Relaxed point defects in Cs2TiAu2Te4 (P42/mcm)

Each is one defect in a periodic cell, named by the atoms that it adds and removes. Nearby atoms may have rearranged, and its site needn't be the most stable one. Unless it was free, the lattice is the bulk crystal's, which may come from another functional.

One interstitial H atom (Au16Cs16HTe32Ti8, charge +1), loosely relaxed in r2SCAN+rVV10:
73
Lattice="12.7282 0 0 0 12.7282 0 0 0 15.1182" pbc="T T T"
Cs 8.049 11.063 -0.001
Te 1.66 1.469 2.246
Te 7.958 1.494 2.248
Te 4.881 4.81 2.201
Te 11.158 4.983 2.163
Te 1.504 7.886 2.203
Te 7.876 7.855 2.217
Te 4.883 11.222 2.227
Te 11.253 11.265 2.228
H 11.561 2.29 2.751
Au 12.57 3.129 3.589
Au 3.159 6.29 3.712
Au 6.409 3.159 3.778
Ti 6.359 6.336 3.782
Au 9.529 6.398 3.849
Ti 12.708 6.421 3.76
Au 6.366 9.523 3.791
Au 0.023 9.572 3.781
Ti 0.065 12.718 3.794
Ti 6.418 12.717 3.799
Au 3.261 12.693 3.874
Au 9.59 12.715 3.874
Te 1.416 4.703 5.183
Te 4.814 7.828 5.325
Te 4.936 1.495 5.401
Te 7.862 4.861 5.384
Te 11.254 7.889 5.374
Te 1.528 11.208 5.384
Te 7.89 11.185 5.377
Te 11.311 1.461 5.472
Cs 1.745 1.644 7.634
Cs 8.064 1.645 7.611
Cs 4.698 4.69 7.587
Cs 11.059 4.709 7.604
Cs 1.691 7.986 7.587
Cs 8.02 8.009 7.577
Cs 4.738 11.03 7.58
Cs 11.079 11.023 7.628
Te 4.902 1.479 9.767
Te 11.264 1.49 9.761
Te 1.515 4.845 9.75
Te 7.887 4.843 9.77
Te 4.883 7.852 9.762
Te 11.237 7.851 9.774
Te 1.543 11.193 9.763
Te 7.898 11.19 9.773
Au 3.199 6.344 11.321
Ti 6.379 6.343 11.336
Ti 0.026 6.352 11.335
Au 0.031 9.524 11.338
Au 6.383 9.523 11.349
Ti 0.047 12.713 11.33
Au 3.222 12.697 11.332
Ti 6.398 12.699 11.337
Au 9.58 12.71 11.323
Au 0.024 3.169 11.352
Au 6.387 3.165 11.352
Au 9.555 6.352 11.354
Te 1.564 1.5 12.89
Te 7.908 1.485 12.896
Te 4.861 4.836 12.898
Te 11.244 4.853 12.91
Te 7.875 7.85 12.921
Te 1.545 7.854 12.9
Te 4.889 11.199 12.915
Te 11.253 11.208 12.891
Cs 11.109 1.64 14.978
Cs 11.077 8.076 15.035
Cs 4.788 1.638 15.087
Cs 1.686 4.691 15.091
Cs 8.004 4.675 15.063
Cs 4.727 8.006 15.111
Cs 1.696 11.06 15.077

One interstitial H atom (Au16Cs16HTe32Ti8, charge -1), loosely relaxed in r2SCAN+rVV10:
73
Lattice="12.7282 0 0 0 12.7282 0 0 0 15.1182" pbc="T T T"
Cs 11.089 1.637 0.04
Cs 4.729 1.661 0.002
Cs 1.649 4.723 0.009
Cs 8.027 4.703 0.015
Cs 4.683 8.047 0.021
Cs 11.068 7.997 0.002
Cs 1.631 11.097 0.03
Cs 8.001 11.081 0.009
Te 7.888 1.52 2.214
Te 1.61 1.613 2.172
Te 11.21 4.839 2.214
Te 4.853 4.873 2.2
Te 1.474 7.881 2.228
Te 7.857 7.881 2.201
Te 11.113 11.119 2.175
Te 4.845 11.255 2.23
H 1.068 11.656 2.669
Ti 0.09 12.638 3.576
Ti 6.375 0.027 3.785
Au 9.606 0 3.768
Au 12.727 3.116 3.768
Au 6.372 3.2 3.758
Au 3.168 6.369 3.777
Ti 6.352 6.379 3.782
Au 9.531 6.357 3.753
Ti 12.704 6.351 3.786
Au 6.359 9.563 3.778
Au 3.216 0.054 3.868
Au 12.679 9.512 3.865
Te 1.494 4.85 5.344
Te 7.873 11.238 5.347
Te 4.905 1.543 5.39
Te 11.243 1.482 5.391
Te 7.85 4.881 5.362
Te 11.186 7.825 5.386
Te 4.854 7.874 5.358
Te 1.528 11.2 5.397
Cs 1.645 1.638 7.492
Cs 8.068 1.665 7.531
Cs 11.065 4.659 7.529
Cs 1.659 8.037 7.524
Cs 4.69 11.071 7.527
Cs 11.089 11.083 7.49
Cs 4.684 4.705 7.553
Cs 8.025 8.046 7.553
Te 4.868 1.498 9.752
Te 11.227 1.5 9.764
Te 1.502 4.859 9.754
Te 7.866 4.862 9.754
Te 4.859 7.87 9.76
Te 11.231 7.861 9.752
Te 1.508 11.22 9.763
Te 7.868 11.227 9.754
Au 3.186 -0.001 11.338
Ti 6.366 -0.001 11.333
Au 0.007 3.178 11.343
Au 6.365 3.181 11.339
Ti 0.001 6.362 11.333
Au 3.181 6.36 11.342
Ti 6.364 6.366 11.332
Au 9.548 6.364 11.339
Au 0.001 9.542 11.34
Au 6.368 9.549 11.343
Ti 0.003 12.725 11.332
Au 9.549 12.722 11.343
Te 1.511 1.503 12.909
Te 7.876 1.507 12.907
Te 4.862 4.861 12.912
Te 11.221 4.852 12.907
Te 1.508 7.871 12.91
Te 7.869 7.869 12.911
Te 4.857 11.222 12.91
Te 11.224 11.217 12.909

One interstitial H atom (Au32Cs32HTe64Ti16, atomic moments summing to 0.7 μB), relaxed in r2SCAN+rVV10:
145
Lattice="-12.7282 -12.7282 0 12.7282 -12.7282 0 0 -12.7282 15.1182" pbc="T T T"
Cs 4.694 -17.417 -0.001
Cs -4.703 -14.386 0.007
Cs 1.673 -14.38 0.004
Cs 8.028 -14.384 0.003
Cs 4.713 -11.053 0.015
Cs -4.691 -8.014 0.004
Cs 1.662 -8.019 0.007
Cs -1.668 -4.669 0.015
Cs 4.689 -4.695 -0.001
Cs 1.659 -1.659 -0.001
Te 1.728 -23.949 2.146
Te -1.568 -20.504 2.132
Te 4.846 -20.606 2.2
Te -4.871 -17.577 2.193
Te 1.499 -17.575 2.197
Te 7.854 -17.573 2.211
Te -7.875 -14.231 2.221
Te -1.51 -14.221 2.203
Te 4.853 -14.224 2.211
Te 11.191 -14.136 2.21
Te -4.854 -11.212 2.212
Te 1.503 -11.207 2.21
Te -1.515 -7.854 2.201
Te 4.843 -7.865 2.21
Te 1.496 -4.819 2.207
Te 7.924 -11.228 2.271
H -0.923 -23.71 2.933
Au -0.156 -22.323 3.621
Au -0.002 -28.55 3.75
Ti -0.006 -25.296 3.69
Ti -0.036 -19.075 3.735
Au 3.204 -25.488 3.848
Au 6.358 -22.269 3.783
Ti -6.375 -19.082 3.774
Au -3.214 -19.06 3.8
Au 3.139 -19.13 3.772
Ti 6.347 -19.093 3.77
Au 9.538 -19.077 3.783
Au -6.36 -15.901 3.784
Au -0.002 -15.896 3.774
Au 6.338 -15.91 3.791
Ti -6.359 -12.723 3.784
Au -3.181 -12.719 3.789
Ti -0.004 -12.717 3.78
Au 3.177 -12.715 3.784
Ti 6.363 -12.726 3.797
Au -0.007 -9.527 3.777
Au 6.362 -9.541 3.773
Ti -0.014 -6.334 3.768
Au 3.168 -6.343 3.77
Au -3.17 -25.445 3.959
Te 1.412 -20.71 5.232
Te -1.505 -17.579 5.349
Te 4.819 -17.603 5.34
Te 11.213 -17.531 5.318
Te 1.488 -7.84 5.35
Te 1.435 -26.88 5.375
Te 4.884 -23.946 5.382
Te -4.874 -20.586 5.359
Te 7.858 -20.587 5.351
Te -7.876 -17.577 5.351
Te -4.852 -14.229 5.361
Te 1.5 -14.226 5.356
Te 7.827 -14.25 5.4
Te -1.504 -11.208 5.356
Te 4.853 -11.214 5.358
Te -1.496 -23.987 5.572
Cs 1.653 -30.129 7.539
Cs 4.694 -27.105 7.543
Cs 4.683 -20.753 7.546
Cs 11.066 -20.732 7.545
Cs 1.651 -17.459 7.536
Cs -1.664 -27.136 7.589
Cs -4.721 -23.797 7.574
Cs 1.682 -23.805 7.606
Cs -8.029 -20.738 7.559
Cs -1.677 -20.741 7.582
Cs -4.711 -17.418 7.565
Cs 8.013 -17.434 7.557
Cs -1.661 -14.375 7.562
Cs 4.694 -14.386 7.564
Cs -4.695 -11.068 7.57
Cs 1.655 -11.061 7.557
Te -1.503 -30.308 9.774
Te -4.855 -26.961 9.764
Te 1.519 -26.955 9.778
Te 4.872 -23.951 9.771
Te -7.867 -23.947 9.77
Te -1.489 -23.945 9.766
Te -11.223 -20.583 9.765
Te -4.862 -20.584 9.769
Te 1.497 -20.591 9.759
Te 7.864 -20.599 9.763
Te -7.868 -17.573 9.767
Te -1.507 -17.57 9.766
Te 4.855 -17.584 9.757
Te -4.858 -14.228 9.764
Te 1.504 -14.232 9.757
Te -1.498 -11.209 9.767
Au 0.006 -34.992 11.345
Ti 0.004 -31.812 11.349
Au 3.183 -31.809 11.339
Au 0.005 -28.63 11.346
Au 6.369 -28.632 11.344
Ti -6.355 -25.455 11.34
Au -3.171 -25.454 11.328
Ti 0.017 -25.439 11.35
Au -6.364 -22.267 11.343
Ti -6.36 -19.076 11.346
Au -3.18 -19.082 11.34
Ti 0 -19.08 11.34
Au 3.176 -19.086 11.33
Ti 6.356 -19.094 11.336
Au 9.54 -19.09 11.335
Au 0.003 -15.902 11.342
Au 6.364 -15.912 11.334
Au -3.176 -12.724 11.333
Ti 0.008 -12.721 11.337
Au 3.185 -12.733 11.333
Ti 6.374 -25.455 11.35
Au 3.191 -25.447 11.351
Au -0.001 -22.265 11.351
Au 6.369 -22.274 11.351
Te -1.51 -33.317 12.916
Te -4.866 -30.318 12.913
Te 1.513 -30.303 12.921
Te -7.867 -26.964 12.91
Te 4.863 -26.959 12.923
Te -1.495 -26.943 12.917
Te -11.21 -23.945 12.908
Te -4.838 -23.942 12.901
Te 1.523 -23.929 12.924
Te 7.886 -23.946 12.919
Te -7.868 -20.583 12.915
Te -1.503 -20.581 12.919
Te 4.843 -20.599 12.907
Te -4.848 -17.573 12.92
Te 1.508 -17.579 12.914
Te -1.501 -14.225 12.912
Cs -1.627 -36.486 15.08
Cs 1.669 -33.478 15.105
Cs -1.664 -30.125 15.083
Cs -7.986 -23.782 15.075
Cs -1.655 -23.774 15.116
Cs 8.007 -20.769 15.111
